Relaxed point defects in Ag2SnTeSe2 (Cmc21)

Each is one defect in a periodic cell, named by the atoms that it adds and removes. Nearby atoms may have rearranged, and its site needn't be the most stable one. Unless it was free, the lattice is the bulk crystal's, which may come from another functional.

One Se vacancy (Ag16Se15Sn8Te8, charge -2), relaxed in r2SCAN:
47
Lattice="0 7.617 -7.2794 0 7.617 7.2794 12.8821 0 0" pbc="T T T"
Te 12.833 5.147 -4.807
Te 6.389 8.88 -4.809
Se 4.345 5.102 -4.72
Se 8.646 5.03 -4.553
Se 10.496 9.018 -4.493
Sn 0.209 9.551 -4.518
Sn 6.501 6.187 -3.942
Ag 10.709 6.559 -3.676
Ag 8.446 10.369 -3.488
Ag 2.209 5.65 -3.361
Ag 4.865 10.627 -3.319
Te 0.024 10.328 -1.46
Se 8.649 2.571 -1.065
Se 4.439 2.739 -1.055
Te 6.491 6.35 -1.093
Se 2.235 13.916 -1.079
Te 6.517 13.95 -1.115
Se 10.712 13.989 -1.087
Se 10.836 6.278 -1.022
Ag 2.408 1.215 -0.867
Se 2.094 6.342 -0.895
Se 4.227 10.055 -0.912
Se 8.639 10.168 -0.894
Sn 6.51 1.446 -0.38
Te 12.874 2.318 -0.312
Sn 6.47 9.053 -0.267
Sn 0.007 12.852 -0.331
Ag 10.937 8.847 -0.209
Sn 0.002 5.11 -0.06
Ag 4.274 12.587 -0.093
Ag 8.755 5.022 -0.016
Ag 1.873 8.923 -0.032
Ag 4.22 5.168 0.089
Ag 8.764 12.652 0.094
Ag 10.345 0.967 0.224
Se 10.749 8.883 2.425
Se 8.571 5.119 2.624
Se 1.954 8.945 2.584
Te 6.312 8.98 2.572
Te 12.811 4.925 2.708
Se 4.243 5.173 2.704
Sn 6.447 6.279 3.309
Ag 2.027 6.52 3.568
Ag 10.67 6.543 3.555
Ag 8.716 10.059 3.553
Ag 3.931 10.282 3.593
Sn 12.703 10.093 3.686

One Te vacancy (Ag16Se16Sn8Te7, charge -2), loosely relaxed in r2SCAN:
47
Lattice="0 7.617 -7.2794 0 7.617 7.2794 12.8821 0 0" pbc="T T T"
Te 0.014 5.177 -4.783
Se 4.28 5.109 -4.665
Se 8.594 5.101 -4.667
Se 2.058 8.982 -4.695
Te 6.432 8.956 -4.748
Se 10.815 8.969 -4.723
Sn 6.44 6.233 -4.007
Ag 10.669 6.542 -3.79
Ag 2.214 6.559 -3.757
Ag 4.109 10.222 -3.68
Ag 8.761 10.188 -3.684
Sn 12.865 9.986 -3.394
Te 0.014 2.527 -1.108
Te 6.446 6.327 -1.14
Se 10.76 6.337 -1.112
Se 2.13 6.358 -1.088
Te 6.452 13.96 -1.112
Se 4.265 2.543 -0.959
Se 8.612 2.576 -0.963
Se 4.302 10.203 -1.006
Se 8.608 10.184 -1.009
Se 1.994 13.878 -0.992
Se 10.889 13.898 -1.003
Sn 12.872 12.201 -0.463
Sn 6.449 1.436 -0.323
Sn 6.45 9.041 -0.336
Sn 0.006 5.224 -0.246
Ag 10.687 1.106 -0.061
Ag 2.188 1.074 -0.031
Ag 4.179 5.048 0
Ag 8.707 5.073 0.03
Ag 4.123 12.726 -0.045
Ag 8.788 12.695 -0.048
Ag 2.632 8.549 0.177
Ag 10.292 8.526 0.162
Te 12.881 5.048 2.524
Te 6.445 8.944 2.525
Se 4.274 5.115 2.651
Se 8.619 5.103 2.673
Se 2.152 8.941 2.698
Se 10.748 8.958 2.68
Sn 6.446 6.22 3.312
Sn 0.012 10.179 3.326
Ag 2.138 6.432 3.681
Ag 10.741 6.453 3.67
Ag 4.219 10.287 3.682
Ag 8.672 10.277 3.675

One Te vacancy (Ag16Se16Sn8Te7, charge -1, atomic moments summing to 0.7 μB), relaxed in r2SCAN:
47
Lattice="0 7.617 -7.2794 0 7.617 7.2794 12.8821 0 0" pbc="T T T"
Te 0.002 5.159 -4.873
Se 4.286 5.107 -4.669
Se 8.593 5.1 -4.668
Te 6.441 8.948 -4.741
Se 10.837 8.951 -4.676
Se 2.046 8.957 -4.622
Sn 6.442 6.231 -3.986
Ag 2.204 6.502 -3.756
Ag 10.67 6.508 -3.785
Ag 4.133 10.217 -3.694
Ag 8.757 10.187 -3.687
Sn 12.861 10.052 -3.42
Te 0.01 2.518 -1.138
Se 2.139 6.322 -1.097
Te 6.448 6.319 -1.119
Se 10.757 6.306 -1.121
Te 6.448 13.943 -1.109
Se 4.271 2.535 -0.956
Se 8.602 2.561 -0.98
Se 4.298 10.179 -1.014
Se 8.62 10.161 -1.009
Se 2.046 13.963 -0.973
Se 10.83 13.958 -0.992
Sn 12.88 12.409 -0.536
Sn 6.447 1.416 -0.313
Sn 0.008 5.21 -0.261
Sn 6.453 9.036 -0.324
Ag 8.749 12.662 -0.052
Ag 2.182 1.164 0.041
Ag 10.674 1.172 -0.014
Ag 4.186 5.034 0.014
Ag 8.705 5.048 0.028
Ag 4.137 12.681 -0.049
Ag 2.65 8.509 0.172
Ag 10.281 8.485 0.162
Te 0.013 5.081 2.519
Te 6.435 8.932 2.532
Se 4.267 5.11 2.66
Se 8.625 5.091 2.671
Se 2.165 8.946 2.683
Se 10.734 8.949 2.669
Sn 6.449 6.207 3.315
Sn 0.008 10.145 3.297
Ag 2.162 6.459 3.687
Ag 10.73 6.455 3.666
Ag 4.222 10.302 3.688
Ag 8.659 10.281 3.66

One Ag vacancy (Ag15Se16Sn8Te8, charge -1), relaxed in r2SCAN:
47
Lattice="0 7.617 -7.2794 0 7.617 7.2794 12.8821 0 0" pbc="T T T"
Se 2.087 8.923 -4.872
Te 0.048 5.092 -4.743
Se 4.261 5.108 -4.655
Te 6.424 8.927 -4.75
Se 10.728 8.923 -4.67
Se 8.592 5.094 -4.625
Sn 6.424 6.22 -3.972
Sn 0.03 10.001 -3.964
Ag 10.696 6.455 -3.673
Ag 4.081 10.187 -3.699
Ag 2.235 6.593 -3.641
Ag 8.656 10.24 -3.634
Te 0.336 2.435 -1.055
Te 6.397 6.308 -1.116
Te 12.88 10.111 -1.105
Te 6.432 13.927 -1.112
Se 8.658 2.497 -0.977
Se 2.151 6.339 -0.991
Se 10.748 6.277 -1.015
Se 8.609 10.115 -0.98
Se 4.281 10.178 -1.032
Se 10.73 13.947 -0.957
Se 4.208 2.363 -0.929
Se 2.073 14.148 -0.91
Sn 6.45 1.422 -0.34
Sn 0.021 5.135 -0.316
Sn 6.421 9.024 -0.326
Sn 0.035 12.83 -0.328
Ag 10.878 1.257 -0.063
Ag 4.18 4.846 -0.065
Ag 4.088 12.678 -0.059
Ag 8.632 4.981 -0.009
Ag 10.668 8.733 0.032
Ag 2.238 8.805 0.022
Ag 8.65 12.599 0.003
Te -0.001 5.109 2.542
Te 6.394 8.933 2.528
Se 4.271 5.083 2.615
Se 8.585 5.101 2.643
Se 2.158 8.881 2.662
Se 10.739 8.91 2.679
Sn 6.416 6.214 3.317
Sn 0.022 10.022 3.398
Ag 2.22 6.403 3.748
Ag 10.658 6.435 3.68
Ag 8.635 10.24 3.657
Ag 4.183 10.296 3.744

One Sn vacancy (Ag16Se16Sn7Te8, charge -4), loosely relaxed in r2SCAN:
47
Lattice="0 7.617 -7.2794 0 7.617 7.2794 12.8821 0 0" pbc="T T T"
Te 0.001 5.163 -4.686
Te 6.401 8.925 -4.743
Se 4.314 5.033 -4.612
Se 8.617 5.06 -4.626
Se 11.015 9.079 -4.557
Se 1.828 9.034 -4.447
Sn 6.461 6.21 -3.964
Ag 2.325 6.632 -3.83
Ag 10.573 6.704 -3.808
Ag 8.807 9.999 -3.712
Ag 4.005 10.126 -3.719
Te 0.017 10.257 -1.509
Te 0.012 2.557 -1.054
Te 6.442 6.343 -1.091
Se 2.134 6.376 -1.068
Se 10.768 6.362 -1.063
Te 6.423 13.91 -1.107
Se 8.616 2.526 -0.952
Se 4.232 10.11 -1.022
Se 8.651 10.101 -1.009
Se 2.077 14.01 -0.991
Se 10.781 13.982 -1.043
Se 4.247 2.485 -0.932
Sn 6.445 1.394 -0.319
Sn 6.439 9.104 -0.318
Sn 12.869 12.682 -0.291
Sn 0.017 5.304 -0.128
Ag 1.922 8.886 -0.052
Ag 10.981 8.89 -0.07
Ag 4.129 5.022 0.034
Ag 4.107 12.597 -0.03
Ag 8.739 12.601 -0.049
Ag 8.745 5.058 0.064
Ag 10.674 1.098 0.222
Ag 2.16 1.129 0.324
Te 0.027 4.719 2.533
Te 6.447 8.923 2.536
Se 2.117 8.888 2.61
Se 10.774 8.894 2.603
Se 8.653 4.992 2.721
Se 4.246 5.059 2.693
Sn 6.465 6.146 3.27
Sn 0.006 10.087 3.401
Ag 10.934 6.352 3.534
Ag 1.945 6.373 3.596
Ag 4.171 10.168 3.699
Ag 8.709 10.188 3.677

One Sn vacancy (Ag16Se16Sn7Te8, charge -3, atomic moments summing to 0.7 μB), loosely relaxed in r2SCAN:
47
Lattice="0 7.617 -7.2794 0 7.617 7.2794 12.8821 0 0" pbc="T T T"
Te 12.8 5.151 -4.705
Te 6.411 8.948 -4.731
Se 4.287 5.06 -4.634
Se 8.592 5.068 -4.631
Se 2.046 8.897 -4.579
Se 11.012 9.076 -4.546
Sn 6.44 6.214 -3.956
Ag 10.544 6.71 -3.776
Ag 2.231 6.494 -3.714
Ag 8.804 10.039 -3.686
Ag 4.067 10.199 -3.712
Te 0.009 10.24 -1.5
Te 12.809 2.564 -1.069
Te 6.444 6.323 -1.095
Te 6.439 13.922 -1.104
Se 4.25 2.522 -0.961
Se 2.129 6.367 -1.015
Se 10.771 6.36 -1.046
Se 4.244 10.102 -1.006
Se 8.652 10.103 -0.993
Se 2.095 13.998 -0.98
Se 10.789 13.974 -1.044
Se 8.616 2.519 -0.947
Sn 6.432 1.41 -0.324
Sn 6.449 9.067 -0.323
Sn 12.877 12.684 -0.303
Sn 0.005 5.286 -0.108
Ag 1.933 8.889 -0.054
Ag 10.963 8.876 -0.063
Ag 4.147 5.023 0.05
Ag 4.135 12.583 -0.043
Ag 8.743 12.604 -0.05
Ag 2.096 1.196 0.146
Ag 8.743 5.046 0.051
Ag 10.626 1.077 0.241
Te 6.463 8.902 2.544
Te 0.062 4.699 2.553
Se 2.121 8.908 2.614
Se 10.778 8.881 2.609
Se 8.66 5.03 2.711
Se 4.232 5.133 2.708
Sn 6.473 6.154 3.297
Sn 0.002 10.083 3.393
Ag 10.953 6.348 3.538
Ag 1.935 6.415 3.615
Ag 4.195 10.189 3.668
Ag 8.723 10.204 3.675

One interstitial Se atom (Ag16Se17Sn8Te8, charge -2), relaxed in r2SCAN:
49
Lattice="0 7.617 -7.2794 0 7.617 7.2794 12.8821 0 0" pbc="T T T"
Te 0.107 5.144 -4.685
Se 8.513 5.296 -4.735
Te 6.344 8.764 -4.609
Se 2.158 8.973 -4.613
Se 10.68 8.97 -4.598
Se 4.19 4.978 -4.432
Sn 12.866 10.08 -3.938
Ag 8.573 10.472 -3.816
Sn 6.318 6.176 -3.728
Ag 10.692 6.473 -3.73
Ag 4.259 10.324 -3.606
Ag 2.265 6.566 -3.53
Te 0.15 2.479 -1.108
Se 10.756 6.147 -1.087
Te 12.759 9.996 -1.093
Se 8.407 10.179 -1.104
Se 4.224 2.459 -0.959
Ag 9.417 3.912 -1
Se 4.168 10.18 -0.973
Se 2.147 13.797 -1.004
Te 6.651 6.202 -0.915
Se 2.207 6.366 -0.894
Te 6.177 14.044 -0.904
Se 10.77 13.92 -0.752
Sn 0.079 5.179 -0.254
Ag 10.355 8.656 -0.272
Sn 6.297 8.942 -0.339
Sn 6.572 1.655 -0.229
Sn 0.006 12.699 -0.249
Ag 8.483 12.648 -0.137
Ag 2.294 0.961 0.042
Ag 4.292 4.937 -0.022
Ag 10.752 1.388 0.086
Ag 2.153 8.849 0.091
Ag 4.167 12.537 0.238
Se 7.598 3.714 0.893
Se 10.848 9.052 2.377
Te 6.522 9.013 2.502
Te 12.615 5.17 2.578
Se 4.343 5.162 2.661
Se 2.173 8.777 2.717
Se 8.717 5.502 3.051
Sn 0.085 10.043 3.308
Ag 8.882 10.61 3.502
Ag 2.115 6.208 3.61
Sn 6.412 6.364 3.559
Ag 4.271 10.076 3.702
Ag 10.334 7.223 4.132
Se 8.794 9.025 5.562

One interstitial Se atom (Ag16Se17Sn8Te8, charge -1, atomic moments summing to 0.7 μB), loosely relaxed in r2SCAN:
49
Lattice="0 7.617 -7.2794 0 7.617 7.2794 12.8821 0 0" pbc="T T T"
Se 8.475 5.338 -4.837
Te 0.076 5.123 -4.731
Te 6.144 8.775 -4.553
Se 10.666 8.9 -4.632
Se 2.126 8.981 -4.614
Se 4.154 4.959 -4.44
Sn 12.814 10.06 -3.968
Sn 6.289 6.147 -3.78
Ag 8.46 10.234 -3.797
Ag 10.67 6.409 -3.738
Ag 2.222 6.556 -3.56
Ag 4.105 10.418 -3.54
Te 0.198 2.475 -1.105
Ag 9.528 3.918 -1.06
Se 10.788 6.179 -1.099
Te 12.793 10.024 -1.117
Se 8.445 10.102 -1.089
Te 6.669 6.213 -0.989
Se 2.147 13.837 -1.005
Se 4.33 2.525 -0.939
Se 2.208 6.373 -0.92
Se 4.205 10.161 -0.929
Te 6.162 14.094 -0.851
Se 10.733 13.931 -0.775
Sn 0.095 5.178 -0.261
Sn 6.323 8.919 -0.314
Ag 8.454 12.604 -0.26
Sn 0.001 12.724 -0.293
Ag 10.448 8.675 -0.215
Sn 6.618 1.697 -0.099
Ag 2.389 1.021 0.043
Ag 10.778 1.375 0.035
Ag 4.326 5.016 -0.042
Ag 2.162 8.832 0.085
Ag 4.139 12.543 0.228
Se 7.922 3.754 1.007
Se 10.813 9.054 2.422
Te 6.569 8.998 2.505
Se 4.306 5.186 2.641
Te 12.604 5.161 2.564
Se 2.185 8.785 2.712
Se 8.586 5.333 3.239
Sn 0.091 10.036 3.312
Ag 8.899 10.698 3.48
Ag 2.078 6.237 3.612
Sn 6.31 6.399 3.62
Ag 4.304 10.057 3.712
Ag 10.41 7.135 4.077
Se 8.746 9.132 5.554

One interstitial Te atom (Ag16Se16Sn8Te9, charge -2), loosely relaxed in r2SCAN:
49
Lattice="0 7.617 -7.2794 0 7.617 7.2794 12.8821 0 0" pbc="T T T"
Se 9.773 8.425 -5.026
Te 0.122 5.148 -4.74
Te 5.997 8.924 -4.731
Se 4.548 4.88 -4.62
Se 8.713 5.1 -4.577
Se 2.336 8.873 -4.608
Sn 6.554 6.255 -3.951
Ag 2.533 6.349 -3.895
Ag 10.885 6.537 -3.587
Ag 8.255 10.104 -3.567
Sn 12.875 8.66 -3.506
Ag 3.975 10.576 -3.478
Se 10.829 13.711 -1.283
Se 2.227 6.311 -1.205
Te 6.508 6.369 -1.082
Te 6.463 14.02 -1.079
Se 8.424 2.678 -1.031
Te 0.11 10.182 -1.047
Se 8.596 10.271 -0.971
Se 4.166 2.631 -0.901
Se 10.743 6.425 -0.935
Se 4.296 10.174 -0.901
Se 2.237 14.138 -0.867
Te 12.51 2.595 -0.763
Ag 10.091 0.753 -0.376
Sn 6.326 1.49 -0.264
Sn 6.488 9.075 -0.287
Sn 0.126 12.831 -0.295
Sn 0.083 5.396 -0.189
Ag 2.236 8.691 -0.09
Ag 10.724 8.939 -0.02
Ag 4.241 12.66 0.03
Ag 1.973 1.403 0.095
Ag 4.223 5.13 0.07
Ag 8.743 5.072 0.145
Ag 8.734 12.81 0.082
Te 11.375 2.96 2.295
Te 0.379 5.388 2.53
Se 2.112 9.082 2.547
Te 6.436 8.94 2.556
Se 10.757 9.092 2.635
Se 4.286 5.29 2.702
Se 8.689 5.037 2.767
Sn 6.546 6.243 3.338
Ag 10.863 6.586 3.356
Sn 0.026 10.109 3.609
Ag 8.627 10.258 3.624
Ag 4.161 10.088 3.795
Ag 2.393 6.86 3.856

One interstitial Te atom (Ag16Se16Sn8Te9, charge -1, atomic moments summing to 0.7 μB), loosely relaxed in r2SCAN:
49
Lattice="0 7.617 -7.2794 0 7.617 7.2794 12.8821 0 0" pbc="T T T"
Se 9.696 8.464 -4.978
Te 0.108 5.128 -4.754
Te 6.026 8.931 -4.737
Se 4.57 4.893 -4.632
Se 2.306 8.865 -4.581
Se 8.776 5.131 -4.546
Ag 2.52 6.329 -3.904
Sn 6.574 6.258 -3.94
Ag 10.901 6.63 -3.588
Sn 12.821 8.755 -3.54
Ag 8.231 10.197 -3.549
Ag 4.012 10.537 -3.467
Se 2.229 6.321 -1.209
Se 10.8 13.754 -1.235
Te 6.512 6.372 -1.08
Te 6.468 14.012 -1.065
Se 8.44 2.669 -1.035
Te 0.09 10.127 -0.999
Se 8.588 10.267 -0.954
Se 4.168 2.635 -0.902
Te 12.588 2.587 -0.906
Se 10.743 6.409 -0.95
Se 4.28 10.177 -0.887
Se 2.212 14.116 -0.867
Ag 10.166 0.812 -0.287
Sn 6.331 1.492 -0.285
Sn 6.47 9.074 -0.279
Sn 0.101 12.814 -0.328
Sn 0.088 5.38 -0.227
Ag 2.254 8.673 -0.053
Ag 10.683 8.902 0.003
Ag 4.235 12.668 0.024
Ag 2.013 1.396 0.104
Ag 4.23 5.14 0.056
Ag 8.728 5.064 0.128
Ag 8.731 12.756 0.106
Te 11.359 2.995 2.214
Te 0.358 5.36 2.511
Se 2.129 9.035 2.581
Te 6.439 8.964 2.563
Se 10.746 9.032 2.649
Se 4.299 5.256 2.69
Se 8.649 5.079 2.751
Sn 6.518 6.279 3.361
Ag 10.858 6.525 3.405
Sn 0.019 10.09 3.519
Ag 8.657 10.271 3.62
Ag 2.42 6.789 3.848
Ag 4.171 10.109 3.792

One interstitial Ag atom (Ag17Se16Sn8Te8, charge +1), loosely relaxed in r2SCAN:
49
Lattice="0 7.617 -7.2794 0 7.617 7.2794 12.8821 0 0" pbc="T T T"
Te 0.029 5.124 -4.76
Te 6.434 8.95 -4.784
Se 10.785 8.875 -4.674
Se 4.288 5.11 -4.648
Se 8.589 5.147 -4.639
Se 2.146 8.875 -4.619
Sn 0.034 10.072 -3.952
Sn 6.429 6.239 -3.947
Ag 10.684 6.387 -3.671
Ag 4.189 10.256 -3.665
Ag 2.247 6.424 -3.611
Ag 8.707 10.032 -3.248
Se 8.454 2.555 -1.196
Te 0.008 2.518 -1.128
Te 6.342 6.312 -1.101
Se 10.728 6.33 -1.053
Te 12.83 10.13 -1.119
Te 6.339 13.897 -1.122
Se 4.181 2.529 -0.98
Se 2.125 6.384 -0.991
Se 4.243 10.14 -1.029
Se 10.675 13.923 -0.996
Se 2.114 13.956 -1.007
Se 8.565 10.143 -0.736
Sn 6.333 1.376 -0.392
Sn 12.878 5.212 -0.338
Sn 6.354 8.999 -0.271
Sn 12.851 12.826 -0.32
Ag 10.639 1.175 -0.185
Ag 2.164 1.14 0.042
Ag 4.113 4.976 0.008
Ag 10.685 8.72 0.019
Ag 2.173 8.849 0.003
Ag 4.12 12.565 0.008
Ag 8.568 12.703 0.015
Ag 8.618 5.264 0.06
Ag 8.911 2.794 1.363
Te 0.036 5.131 2.502
Se 4.246 5.089 2.631
Se 2.158 8.922 2.633
Te 6.341 8.911 2.566
Se 10.757 8.865 2.64
Se 8.628 5.119 2.748
Sn 6.394 6.203 3.312
Sn 0.006 10.042 3.311
Ag 8.666 10.25 3.328
Ag 2.23 6.485 3.646
Ag 10.768 6.439 3.68
Ag 4.153 10.306 3.683

One interstitial Sn atom (Ag16Se16Sn9Te8, charge +2), loosely relaxed in r2SCAN:
49
Lattice="0 7.617 -7.2794 0 7.617 7.2794 12.8821 0 0" pbc="T T T"
Te 0.095 5.11 -4.747
Se 4.338 5.087 -4.677
Se 8.623 5.108 -4.663
Te 6.51 8.951 -4.724
Se 10.861 8.748 -4.582
Se 2.276 8.854 -4.61
Sn 6.466 6.227 -3.973
Sn 0.171 9.981 -3.862
Ag 8.799 10.3 -3.705
Ag 2.337 6.409 -3.621
Ag 4.291 10.239 -3.597
Ag 10.722 6.179 -3.546
Te 0.063 2.522 -1.119
Te 6.234 6.368 -1.149
Te 0.053 10.088 -1.054
Se 8.616 10.128 -1.06
Se 10.702 13.802 -1.074
Te 6.433 13.934 -1.087
Se 4.301 2.526 -1.029
Se 8.596 2.5 -1.02
Se 2.238 6.394 -1.001
Se 10.754 6.352 -0.958
Se 4.3 10.191 -0.98
Se 2.138 14.002 -0.95
Sn 0.107 5.268 -0.357
Sn 6.403 1.378 -0.261
Sn 6.449 9.054 -0.329
Sn 0.021 12.803 -0.31
Ag 8.455 5.168 -0.183
Ag 10.745 0.957 -0.131
Ag 10.654 8.85 -0.001
Ag 8.618 12.543 -0.007
Ag 4.19 12.641 -0.016
Ag 2.26 1.221 0.055
Ag 4.131 4.894 0.08
Ag 2.299 8.826 0.056
Sn 10.325 3.491 1.136
Te 0.127 5.08 2.526
Te 6.487 8.973 2.53
Se 8.522 5.194 2.622
Se 10.761 8.858 2.632
Se 4.249 5.079 2.68
Se 2.193 8.896 2.68
Sn 0.022 10.016 3.291
Sn 6.321 6.306 3.367
Ag 8.76 10.28 3.538
Ag 10.738 6.379 3.573
Ag 4.251 10.27 3.611
Ag 2.279 6.493 3.73

Se in place of one Ag atom (Ag15Se17Sn8Te8, charge +1), loosely relaxed in r2SCAN:
48
Lattice="0 7.617 -7.2794 0 7.617 7.2794 12.8821 0 0" pbc="T T T"
Te 12.793 5.14 -4.8
Te 6.51 8.888 -4.721
Se 10.717 8.931 -4.737
Se 4.306 4.986 -4.589
Se 8.592 5.076 -4.635
Se 2.255 8.84 -4.517
Sn 12.844 10.086 -4.053
Sn 6.439 6.174 -3.925
Ag 2.201 6.25 -3.658
Ag 10.597 6.508 -3.666
Ag 8.706 10.245 -3.598
Ag 4.365 10.293 -3.634
Te 0.095 2.567 -1.168
Te 0.009 10.135 -1.195
Te 6.415 6.274 -1.079
Te 6.396 13.945 -1.105
Se 8.601 2.572 -1.027
Se 2.084 6.376 -1.048
Se 10.659 6.415 -1.035
Se 4.267 10.078 -1.019
Se 8.551 10.193 -0.972
Se 2.225 13.765 -0.979
Se 10.695 14.011 -1.043
Se 4.272 2.564 -0.849
Sn 12.792 5.246 -0.39
Sn 6.52 1.385 -0.267
Sn 6.432 8.991 -0.298
Sn 12.802 12.826 -0.348
Ag 10.736 1.286 -0.108
Ag 10.65 8.871 -0.063
Ag 8.674 5.017 0.022
Ag 2.179 8.792 -0.001
Ag 8.646 12.674 0.007
Ag 4.116 5.135 0.069
Ag 4.316 12.448 0.078
Se 2.824 0.811 0.393
Te 0.014 5.167 2.474
Se 2.072 8.94 2.621
Te 6.374 8.937 2.559
Se 10.68 8.891 2.571
Se 4.239 5.129 2.692
Se 8.575 5.073 2.654
Sn 6.435 6.229 3.319
Sn 12.782 10.066 3.31
Ag 10.638 6.448 3.595
Ag 8.646 10.224 3.61
Ag 2.195 6.543 3.692
Ag 4.091 10.174 3.772

Te in place of one Ag atom (Ag15Se16Sn8Te9, charge +1), loosely relaxed in r2SCAN:
48
Lattice="0 7.617 -7.2794 0 7.617 7.2794 12.8821 0 0" pbc="T T T"
Te 12.79 5.152 -4.806
Te 6.484 8.917 -4.731
Se 10.713 8.912 -4.728
Se 4.281 5.026 -4.579
Se 8.571 5.091 -4.647
Se 2.216 8.893 -4.329
Sn 12.803 10.103 -4
Sn 6.427 6.203 -3.934
Ag 10.587 6.486 -3.658
Ag 2.168 6.271 -3.631
Ag 8.696 10.239 -3.624
Ag 4.371 10.343 -3.59
Te 0.108 2.589 -1.183
Te 12.841 10.107 -1.154
Te 6.42 6.279 -1.09
Se 2.226 13.604 -1.081
Te 6.416 13.962 -1.118
Se 8.663 2.573 -1.021
Se 2.075 6.363 -1.017
Se 10.646 6.418 -1.034
Se 4.278 10.087 -0.987
Se 8.549 10.191 -0.997
Se 10.688 14.01 -1.029
Se 4.333 2.572 -0.924
Sn 12.772 5.248 -0.378
Sn 12.782 12.796 -0.355
Sn 6.569 1.403 -0.283
Sn 6.442 8.988 -0.302
Ag 10.793 1.277 -0.091
Ag 8.669 5.012 0.021
Ag 4.128 5.117 0.041
Ag 2.176 8.793 -0.015
Ag 10.604 8.859 -0.034
Ag 8.637 12.654 -0.001
Ag 4.384 12.462 0.104
Te 2.829 0.711 0.414
Te 12.857 5.169 2.48
Te 6.415 8.939 2.547
Se 8.579 5.076 2.649
Se 10.669 8.895 2.588
Se 2.071 8.951 2.611
Se 4.253 5.138 2.662
Sn 6.442 6.236 3.309
Sn 12.779 10.071 3.302
Ag 2.185 6.532 3.606
Ag 10.618 6.458 3.617
Ag 8.657 10.258 3.625
Ag 4.127 10.184 3.686

Ag in place of one Se atom (Ag17Se15Sn8Te8, charge +1), loosely relaxed in r2SCAN:
48
Lattice="0 7.617 -7.2794 0 7.617 7.2794 12.8821 0 0" pbc="T T T"
Ag 2.839 8.495 -4.918
Te 12.744 5.163 -4.766
Te 6.284 8.923 -4.777
Se 4.251 5.255 -4.746
Se 8.572 5.095 -4.604
Se 10.833 9.029 -4.555
Sn 0.388 9.76 -4.124
Sn 6.443 6.23 -3.907
Ag 8.606 10.227 -3.652
Ag 10.568 6.591 -3.631
Ag 2.139 6.042 -3.512
Ag 4.447 10.482 -3.493
Te 12.842 10.145 -1.242
Te 12.756 2.537 -1.084
Te 6.473 6.305 -1.086
Te 6.489 13.934 -1.122
Se 8.608 2.495 -0.969
Se 10.739 6.322 -1.003
Se 2.121 6.459 -0.965
Se 4.192 10.007 -0.971
Se 8.568 10.144 -1.003
Se 10.749 13.956 -1.036
Se 4.304 2.662 -0.927
Se 2.217 13.899 -0.857
Ag 2.246 1.19 -0.511
Sn 6.435 1.406 -0.346
Sn 6.435 9.016 -0.295
Sn 12.871 12.796 -0.334
Sn 0.005 5.243 -0.239
Ag 4.345 12.49 -0.095
Ag 8.71 4.956 0.014
Ag 10.661 8.78 -0.021
Ag 8.718 12.591 0.039
Ag 10.595 1.074 0.144
Ag 4.198 5.16 0.051
Ag 1.994 8.918 0.123
Te 6.372 8.976 2.549
Te 0.021 4.975 2.57
Se 8.522 5.094 2.643
Se 10.746 8.878 2.623
Se 4.151 5.191 2.678
Se 2.158 8.962 2.747
Sn 6.387 6.247 3.311
Sn 12.846 10.063 3.349
Ag 10.667 6.381 3.592
Ag 8.677 10.208 3.658
Ag 4.16 10.448 3.672
Ag 2.046 6.508 3.766

Ag in place of one Te atom (Ag17Se16Sn8Te7, charge +1), relaxed in r2SCAN:
48
Lattice="0 7.617 -7.2794 0 7.617 7.2794 12.8821 0 0" pbc="T T T"
Se 4.296 5.079 -4.673
Se 8.59 5.081 -4.66
Te 12.869 5.244 -4.737
Se 2.154 8.886 -4.65
Te 6.46 8.938 -4.74
Se 10.758 8.893 -4.715
Sn 6.44 6.223 -3.969
Ag 2.278 6.465 -3.695
Ag 10.59 6.498 -3.705
Sn 12.879 9.881 -3.655
Ag 4.195 10.257 -3.712
Ag 8.737 10.257 -3.707
Te 0.005 2.494 -1.11
Te 6.444 6.319 -1.11
Se 10.781 6.351 -1.055
Te 6.461 13.946 -1.105
Se 4.271 2.539 -0.978
Se 8.605 2.569 -1.007
Se 2.114 6.344 -1.039
Se 4.299 10.199 -1.039
Se 8.615 10.183 -1.04
Se 10.809 13.94 -1.015
Se 2.081 13.962 -0.979
Ag 12.879 9.936 -0.919
Sn 6.449 1.418 -0.313
Sn 6.453 9.034 -0.321
Sn 0.005 12.62 -0.311
Sn 0.003 5.181 -0.209
Ag 10.632 1.147 -0.057
Ag 2.21 1.171 0.009
Ag 4.186 5.027 -0.008
Ag 8.698 5.037 -0.009
Ag 8.734 12.646 -0.037
Ag 4.167 12.674 -0.044
Ag 2.481 8.648 0.068
Ag 10.439 8.64 0.073
Te 6.43 8.93 2.532
Te 0.029 5.002 2.593
Se 4.256 5.127 2.641
Se 8.637 5.126 2.637
Se 2.132 8.955 2.618
Se 10.764 8.954 2.618
Sn 6.445 6.208 3.316
Sn 0.006 10.154 3.327
Ag 10.739 6.461 3.62
Ag 8.669 10.243 3.631
Ag 2.174 6.485 3.667
Ag 4.207 10.264 3.671
